Relaxed crystal structures

V2Si (I4/mcm), relaxed in r2SCAN:
{"group": "I4/mcm", "cell": {"a": 5.718, "c": 4.813}, "sites": [["V", "8h", 0.1548, 0.6548, 0], ["Si", "4a", 0, 0, 0.25]]}

Sc2Si (I4/mcm), relaxed in r2SCAN:
{"group": "I4/mcm", "cell": {"a": 6.618, "c": 5.555}, "sites": [["Sc", "8h", 0.1667, 0.6667, 0], ["Si", "4a", 0, 0, 0.25]]}
